Relaxed structures from a DFT study of interstitial Zn at the 90° Shockley partial in Si (Fd-3m)

They can include metastable forms and reference structures, such as a clean host or a free molecule. Learned potentials proposed many of the starting structures, and made any amorphous part.

The defect in the dipole's cell (Si576Zn, charge +2, net moment 0.1 μB), relaxed in r2SCAN:
577
Lattice="18.8602 -18.9094 0.0129 21.0645 18.9094 -0.0214 0 0 15.3992" pbc="T T T"
Si 19.643 -16.149 0.02
Si 21.833 -15.349 0.021
Si 15.071 -12.99 0.016
Si 21.736 -12.991 0.016
Si 17.293 -12.2 0.019
Si 23.922 -12.164 0.014
Si 10.547 -9.86 0.018
Si 17.259 -9.834 0.014
Si 23.894 -9.822 0.01
Si 19.484 -9.053 0.013
Si 19.513 -6.691 0.013
Si 26.119 -6.704 0
Si 8.259 -5.885 0.012
Si 15.066 -5.897 0.007
Si 21.74 -5.905 0.008
Si 28.333 -5.942 0.021
Si 28.369 -3.599 0.025
Si 34.799 -3.618 -0.006
Si 8.185 -3.512 0.001
Si 15.164 -3.53 0.006
Si 21.843 -3.544 0.008
Si 3.685 -2.76 0.022
Si 17.437 -2.757 0.006
Si 24.076 -2.757 -0.003
Si 17.733 -0.407 0.014
Si 1.091 0.397 0.028
Si 19.971 0.398 -0.006
Si 20.256 2.748 0.006
Si 34.018 2.722 0.007
Si 7.34 2.788 0.004
Si 13.743 2.893 0.018
Si 29.322 3.436 0.022
Si 22.505 3.543 0.004
Si 15.951 3.605 0.008
Si 36.232 3.556 0.007
Si 29.36 5.834 0.02
Si 16.014 5.941 0.011
Si 22.616 5.902 0.005
Si 31.606 6.649 -0.004
Si 18.224 6.71 0.004
Si 24.859 6.677 0.006
Si 24.893 9.045 0.004
Si 11.641 9.061 -0.008
Si 18.247 9.058 0.007
Si 13.847 9.825 0.026
Si 20.457 9.844 -0.001
Si 27.127 9.826 0.015
Si 20.425 12.2 -0.005
Si 27.104 12.202 0.003
Si 16.015 12.95 -0.003
Si 22.634 12.991 -0.003
Si 22.539 15.351 -0.006
Si 18.103 16.134 -0.007
Si 30.583 -2.87 0.147
Si 3.353 -0.401 0.083
Si 7.63 0.425 0.075
Si 13.823 12.159 0.057
Si 13.347 0.611 0.265
Si 31.092 -0.619 0.619
Si 11.133 0.614 1.257
Si 33.324 -0.589 1.661
Si 11.717 -3.426 1.808
Si 10.577 2.865 1.762
Si 16.331 -16.144 1.942
Si 18.532 -15.344 1.946
Si 18.421 -12.987 1.941
Si 25.022 -12.961 1.925
Si 13.902 -12.249 1.941
Si 20.629 -12.2 1.939
Si 13.892 -9.856 1.933
Si 20.592 -9.843 1.935
Si 27.184 -9.821 1.908
Si 16.131 -9.061 1.941
Si 29.403 -9.098 1.927
Si 9.429 -9.04 1.945
Si 22.8 -9.048 1.935
Si 29.395 -6.778 1.934
Si 16.163 -6.684 1.943
Si 22.823 -6.698 1.933
Si 9.434 -6.637 1.933
Si 18.409 -5.908 1.939
Si 25.037 -5.923 1.925
Si 11.685 -5.825 1.871
Si 25.115 -3.573 1.926
Si 18.512 -3.543 1.942
Si 33.734 -2.886 1.945
Si 20.762 -2.753 1.93
Si 14.054 -2.702 1.91
Si 27.518 -0.467 1.873
Si 21.037 -0.4 1.914
Si 23.307 0.391 1.862
Si 37.731 0.408 1.906
Si 23.615 2.74 1.918
Si 4.076 2.759 1.937
Si 16.964 2.755 1.938
Si 32.744 3.41 1.921
Si 19.19 3.545 1.933
Si 25.907 3.492 1.912
Si 6.229 3.606 1.907
Si 12.711 3.728 1.922
Si 32.722 5.828 1.922
Si 19.296 5.902 1.93
Si 25.985 5.869 1.921
Si 12.733 6.036 1.932
Si 14.948 6.738 1.936
Si 21.52 6.695 1.929
Si 8.342 6.765 1.864
Si 28.266 9.029 1.939
Si 14.952 9.066 1.947
Si 21.556 9.056 1.928
Si 17.152 9.846 1.931
Si 23.78 9.843 1.927
Si 17.118 12.191 1.929
Si 23.757 12.209 1.925
Si 19.315 12.979 1.921
Si 25.981 13.005 1.929
Si 19.22 15.328 1.908
Si 21.405 16.139 1.917
Si 21.097 18.499 1.925
Si 31.59 -6.014 2.02
Si 4.835 -3.537 1.952
Si 27.332 -2.819 1.953
Si 7.059 -2.708 1.959
Si 14.526 -0.374 2.011
Si 4.481 0.412 2.003
Si 16.743 0.4 1.962
Si 30.37 2.656 2.027
Si 28.247 6.628 1.959
Si 31.564 -3.689 2.084
Si 6.793 -0.342 2.11
Si 29.713 0.328 2.253
Si 11.232 -0.344 3.464
Zn 31.896 0.855 3.471
Si 34.375 0.339 3.703
Si 9.469 3.681 3.697
Si 26.087 -9.073 3.84
Si 12.774 -9.03 3.85
Si 12.79 -6.631 3.827
Si 24.065 -2.764 3.849
Si 10.658 -2.65 3.756
Si 24.273 -0.408 3.826
Si 36.678 -0.45 3.802
Si 26.486 0.376 3.779
Si 33.995 2.719 3.835
Si 13.683 2.781 3.829
Si 22.519 3.54 3.844
Si 36.236 3.539 3.841
Si 22.627 5.904 3.848
Si 9.448 6.006 3.767
Si 24.873 6.682 3.844
Si 24.91 9.059 3.847
Si 27.147 12.25 3.849
Si 22.624 12.981 3.849
Si 22.522 15.338 3.844
Si 18.135 16.115 3.843
Si 19.649 -16.145 3.873
Si 21.836 -15.343 3.873
Si 15.066 -13.004 3.863
Si 21.733 -12.992 3.865
Si 17.291 -12.212 3.864
Si 23.926 -12.196 3.859
Si 10.545 -9.866 3.866
Si 23.886 -9.852 3.857
Si 17.26 -9.846 3.861
Si 19.485 -9.061 3.86
Si 19.515 -6.7 3.858
Si 26.086 -6.745 3.851
Si 28.302 -6.046 3.855
Si 15.051 -5.87 3.866
Si 21.739 -5.908 3.857
Si 8.322 -5.805 3.866
Si 28.317 -3.739 3.866
Si 21.839 -3.552 3.853
Si 34.824 -3.607 3.883
Si 15.123 -3.493 3.872
Si 8.31 -3.39 3.857
Si 3.659 -2.769 3.867
Si 17.416 -2.744 3.868
Si 3.339 -0.408 3.874
Si 17.718 -0.393 3.923
Si 1.108 0.405 3.852
Si 13.428 0.424 3.903
Si 19.988 0.396 3.872
Si 20.269 2.748 3.855
Si 26.973 2.701 3.874
Si 7.295 2.891 3.859
Si 15.899 3.553 3.858
Si 29.354 5.823 3.914
Si 15.991 5.905 3.86
Si 31.605 6.64 3.859
Si 18.206 6.687 3.853
Si 11.642 6.772 3.853
Si 18.237 9.039 3.852
Si 11.637 9.092 3.86
Si 13.856 9.817 3.878
Si 20.446 9.834 3.853
Si 27.149 9.858 3.856
Si 13.84 12.141 3.91
Si 20.416 12.191 3.85
Si 16.022 12.956 3.863
Si 30.454 -2.88 4.016
Si 29.31 3.422 3.98
Si 7.703 0.601 4.126
Si 29.864 -0.639 4.523
Si 9.906 0.605 5.126
Si 27.647 -0.613 5.534
Si 10.445 2.849 5.63
Si 11.708 -3.436 5.741
Si 33.442 -0.436 5.723
Si 37.73 0.402 5.735
Si 8.356 6.746 5.716
Si 16.31 -16.152 5.797
Si 18.517 -15.355 5.798
Si 18.413 -12.995 5.794
Si 25.021 -12.946 5.798
Si 13.941 -12.203 5.787
Si 20.622 -12.208 5.791
Si 20.583 -9.852 5.788
Si 13.913 -9.828 5.773
Si 27.191 -9.83 5.761
Si 22.791 -9.062 5.781
Si 29.398 -9.067 5.795
Si 9.427 -9.047 5.792
Si 16.148 -9.048 5.784
Si 16.176 -6.68 5.78
Si 22.81 -6.715 5.783
Si 29.394 -6.745 5.803
Si 9.432 -6.646 5.788
Si 31.599 -6.001 5.841
Si 18.419 -5.907 5.782
Si 25.02 -5.947 5.777
Si 11.679 -5.833 5.765
Si 4.82 -3.554 5.784
Si 25.077 -3.612 5.779
Si 18.526 -3.547 5.781
Si 27.289 -2.902 5.771
Si 20.774 -2.753 5.78
Si 33.707 -2.803 5.785
Si 7.029 -2.71 5.773
Si 14.014 -2.696 5.82
Si 21.053 -0.402 5.792
Si 4.32 0.406 5.827
Si 16.584 0.406 5.846
Si 23.289 0.404 5.775
Si 16.951 2.749 5.785
Si 4.08 2.771 5.786
Si 23.593 2.753 5.78
Si 19.185 3.538 5.776
Si 25.866 3.528 5.781
Si 32.863 3.52 5.794
Si 6.238 3.628 5.803
Si 12.657 3.582 5.755
Si 12.701 5.927 5.764
Si 19.294 5.899 5.778
Si 25.969 5.894 5.779
Si 32.784 5.892 5.779
Si 14.914 6.694 5.785
Si 21.521 6.686 5.774
Si 28.225 6.662 5.809
Si 14.935 9.035 5.8
Si 21.556 9.047 5.776
Si 28.257 9.048 5.787
Si 17.143 9.815 5.778
Si 23.781 9.831 5.774
Si 17.121 12.158 5.776
Si 23.752 12.197 5.771
Si 19.311 12.976 5.778
Si 25.974 12.99 5.772
Si 19.226 15.331 5.78
Si 21.413 16.142 5.772
Si 21.126 18.507 5.757
Si 31.575 -3.676 5.892
Si 6.528 -0.376 5.886
Si 14.262 -0.335 5.949
Si 30.638 2.68 5.881
Si 31.227 0.364 6.163
Si 9.813 -0.376 7.311
Si 26.755 0.339 7.55
Si 10.407 -2.683 7.599
Si 24.437 -0.411 7.642
Si 34.526 0.384 7.617
Si 9.465 3.673 7.589
Si 9.44 5.996 7.643
Si 19.645 -16.149 7.725
Si 21.834 -15.348 7.724
Si 15.072 -12.991 7.718
Si 21.737 -12.99 7.716
Si 17.293 -12.2 7.719
Si 23.923 -12.162 7.714
Si 10.547 -9.862 7.718
Si 17.259 -9.834 7.715
Si 23.896 -9.82 7.71
Si 12.782 -9.052 7.7
Si 19.485 -9.052 7.713
Si 26.104 -9.04 7.686
Si 12.811 -6.667 7.677
Si 19.514 -6.691 7.713
Si 26.123 -6.7 7.701
Si 8.259 -5.885 7.712
Si 15.066 -5.897 7.707
Si 21.741 -5.903 7.709
Si 28.336 -5.935 7.722
Si 28.379 -3.589 7.732
Si 34.808 -3.635 7.691
Si 8.184 -3.512 7.701
Si 15.164 -3.531 7.706
Si 21.845 -3.543 7.71
Si 3.685 -2.761 7.724
Si 17.436 -2.757 7.706
Si 24.08 -2.754 7.702
Si 17.733 -0.407 7.715
Si 36.731 -0.414 7.673
Si 1.096 0.398 7.742
Si 19.97 0.398 7.696
Si 20.255 2.749 7.707
Si 27.017 2.696 7.667
Si 34.02 2.716 7.72
Si 7.339 2.788 7.704
Si 13.743 2.893 7.717
Si 29.326 3.431 7.745
Si 22.505 3.543 7.706
Si 15.951 3.604 7.707
Si 36.231 3.554 7.709
Si 29.361 5.829 7.719
Si 16.014 5.94 7.71
Si 22.616 5.902 7.705
Si 31.606 6.647 7.702
Si 11.645 6.738 7.684
Si 18.224 6.71 7.704
Si 24.86 6.677 7.707
Si 24.892 9.044 7.705
Si 11.641 9.06 7.691
Si 18.247 9.057 7.707
Si 13.847 9.825 7.724
Si 20.457 9.844 7.702
Si 27.127 9.826 7.715
Si 20.425 12.199 7.703
Si 27.104 12.202 7.703
Si 16.02 12.938 7.691
Si 22.634 12.991 7.699
Si 22.54 15.35 7.699
Si 18.106 16.13 7.694
Si 3.356 -0.401 7.788
Si 7.63 0.425 7.775
Si 13.824 12.159 7.757
Si 30.593 -2.86 7.853
Si 13.347 0.611 7.964
Si 31.136 -0.622 8.37
Si 11.133 0.614 8.956
Si 33.339 -0.607 9.366
Si 11.717 -3.426 9.508
Si 10.577 2.865 9.461
Si 16.326 -16.144 9.647
Si 18.528 -15.344 9.647
Si 18.421 -12.986 9.641
Si 25.023 -12.961 9.625
Si 13.895 -12.252 9.64
Si 20.63 -12.198 9.639
Si 13.89 -9.86 9.632
Si 20.594 -9.841 9.635
Si 27.184 -9.822 9.608
Si 16.13 -9.062 9.641
Si 29.403 -9.098 9.626
Si 9.429 -9.04 9.644
Si 22.803 -9.044 9.635
Si 29.397 -6.778 9.632
Si 16.162 -6.686 9.643
Si 22.829 -6.692 9.633
Si 9.434 -6.637 9.632
Si 18.408 -5.908 9.638
Si 25.045 -5.912 9.625
Si 11.685 -5.825 9.571
Si 25.134 -3.559 9.628
Si 18.512 -3.543 9.641
Si 33.746 -2.897 9.631
Si 20.762 -2.752 9.631
Si 14.053 -2.702 9.61
Si 21.038 -0.4 9.614
Si 27.604 -0.432 9.583
Si 23.308 0.391 9.566
Si 37.713 0.405 9.623
Si 23.616 2.74 9.618
Si 4.077 2.759 9.638
Si 16.964 2.756 9.637
Si 32.73 3.391 9.633
Si 19.189 3.546 9.634
Si 25.908 3.492 9.616
Si 6.23 3.606 9.608
Si 12.711 3.728 9.622
Si 32.719 5.805 9.622
Si 19.295 5.903 9.631
Si 25.986 5.868 9.621
Si 12.733 6.035 9.632
Si 14.948 6.738 9.635
Si 21.52 6.695 9.629
Si 8.342 6.765 9.563
Si 28.266 9.028 9.638
Si 14.951 9.067 9.646
Si 21.556 9.055 9.63
Si 17.151 9.847 9.631
Si 23.78 9.843 9.628
Si 17.116 12.191 9.631
Si 23.757 12.208 9.627
Si 19.31 12.986 9.625
Si 25.981 13.005 9.629
Si 19.211 15.337 9.62
Si 21.399 16.141 9.619
Si 21.084 18.5 9.631
Si 31.59 -6.014 9.72
Si 4.835 -3.538 9.653
Si 27.35 -2.788 9.657
Si 7.059 -2.709 9.659
Si 14.526 -0.374 9.711
Si 4.484 0.412 9.707
Si 16.742 0.401 9.662
Si 30.382 2.646 9.726
Si 28.248 6.628 9.658
Si 31.573 -3.689 9.787
Si 6.794 -0.343 9.811
Si 29.8 0.343 10.014
Si 11.232 -0.344 11.163
Si 34.255 0.342 11.383
Si 9.47 3.681 11.397
Si 26.087 -9.073 11.539
Si 12.774 -9.031 11.548
Si 26.088 -6.745 11.55
Si 12.789 -6.632 11.526
Si 24.067 -2.761 11.547
Si 10.658 -2.65 11.456
Si 24.287 -0.406 11.523
Si 36.566 -0.417 11.49
Si 26.505 0.37 11.473
Si 33.987 2.708 11.528
Si 13.683 2.781 11.529
Si 22.519 3.539 11.544
Si 36.211 3.536 11.538
Si 22.628 5.903 11.548
Si 9.448 6.005 11.466
Si 24.874 6.682 11.544
Si 24.91 9.058 11.547
Si 27.148 12.249 11.548
Si 22.622 12.983 11.549
Si 22.518 15.341 11.545
Si 18.108 16.145 11.541
Si 19.647 -16.146 11.572
Si 21.835 -15.344 11.573
Si 15.063 -13.007 11.56
Si 21.732 -12.992 11.564
Si 17.287 -12.212 11.563
Si 23.925 -12.197 11.559
Si 10.545 -9.868 11.564
Si 23.886 -9.852 11.556
Si 17.259 -9.847 11.56
Si 19.484 -9.061 11.559
Si 19.516 -6.7 11.558
Si 28.303 -6.044 11.552
Si 15.05 -5.871 11.565
Si 21.74 -5.906 11.556
Si 8.322 -5.805 11.566
Si 28.325 -3.738 11.561
Si 21.842 -3.55 11.552
Si 34.815 -3.61 11.584
Si 15.123 -3.494 11.571
Si 8.311 -3.391 11.556
Si 3.657 -2.769 11.567
Si 17.415 -2.744 11.567
Si 3.335 -0.408 11.574
Si 17.717 -0.393 11.622
Si 1.103 0.404 11.552
Si 13.428 0.424 11.603
Si 19.986 0.396 11.571
Si 20.268 2.749 11.555
Si 26.981 2.697 11.574
Si 7.296 2.89 11.559
Si 15.899 3.553 11.557
Si 29.354 5.824 11.613
Si 15.991 5.906 11.56
Si 31.605 6.638 11.554
Si 18.205 6.689 11.554
Si 11.641 6.771 11.552
Si 18.235 9.042 11.554
Si 11.636 9.09 11.559
Si 13.854 9.815 11.578
Si 20.445 9.836 11.553
Si 27.15 9.857 11.555
Si 13.839 12.137 11.609
Si 20.413 12.194 11.551
Si 16.017 12.957 11.565
Si 30.459 -2.872 11.718
Si 29.316 3.426 11.67
Si 7.705 0.601 11.826
Si 29.898 -0.623 12.216
Si 9.907 0.605 12.826
Si 27.687 -0.621 13.216
Si 10.445 2.849 13.33
Si 11.708 -3.436 13.441
Si 33.408 -0.429 13.416
Si 37.693 0.397 13.411
Si 8.356 6.745 13.415
Si 21.1 18.509 13.448
Si 16.299 -16.153 13.488
Si 18.51 -15.356 13.495
Si 18.41 -12.996 13.491
Si 25.021 -12.946 13.497
Si 13.939 -12.204 13.484
Si 20.62 -12.209 13.49
Si 20.583 -9.852 13.487
Si 13.912 -9.829 13.472
Si 27.191 -9.831 13.46
Si 22.791 -9.063 13.48
Si 29.397 -9.069 13.494
Si 9.427 -9.047 13.49
Si 16.147 -9.048 13.483
Si 16.176 -6.68 13.479
Si 22.81 -6.715 13.482
Si 29.393 -6.747 13.5
Si 9.433 -6.646 13.487
Si 31.598 -6.005 13.541
Si 18.419 -5.907 13.481
Si 25.021 -5.948 13.474
Si 11.679 -5.833 13.465
Si 4.82 -3.554 13.482
Si 25.08 -3.612 13.476
Si 18.525 -3.547 13.48
Si 27.289 -2.902 13.463
Si 20.773 -2.753 13.478
Si 33.699 -2.791 13.486
Si 7.029 -2.711 13.472
Si 14.014 -2.696 13.519
Si 21.054 -0.402 13.489
Si 4.322 0.406 13.524
Si 16.583 0.406 13.546
Si 23.29 0.403 13.466
Si 16.951 2.749 13.485
Si 4.08 2.771 13.485
Si 23.595 2.752 13.479
Si 19.185 3.538 13.476
Si 25.868 3.527 13.476
Si 32.855 3.516 13.48
Si 6.239 3.627 13.502
Si 12.658 3.583 13.455
Si 12.701 5.928 13.464
Si 19.294 5.899 13.478
Si 25.97 5.893 13.479
Si 32.782 5.888 13.473
Si 14.914 6.695 13.485
Si 21.522 6.685 13.473
Si 28.225 6.664 13.507
Si 14.935 9.036 13.5
Si 21.556 9.047 13.474
Si 28.257 9.05 13.488
Si 17.141 9.82 13.48
Si 23.781 9.831 13.473
Si 17.117 12.166 13.479
Si 23.752 12.197 13.47
Si 19.306 12.986 13.474
Si 25.974 12.99 13.472
Si 19.213 15.345 13.469
Si 21.404 16.145 13.47
Si 31.574 -3.682 13.589
Si 6.529 -0.377 13.585
Si 14.262 -0.335 13.648
Si 30.633 2.684 13.574
Si 31.222 0.377 13.849
Si 9.813 -0.376 15.011
Si 26.752 0.333 15.218
Si 10.408 -2.683 15.298
Si 24.433 -0.413 15.335
Si 34.512 0.391 15.304
Si 9.465 3.674 15.289
Si 9.44 5.996 15.343
Si 12.783 -9.052 15.399
Si 26.103 -9.043 15.385
Si 12.811 -6.667 15.376
Si 36.72 -0.412 15.37
Si 27.015 2.691 15.364
Si 11.645 6.739 15.383
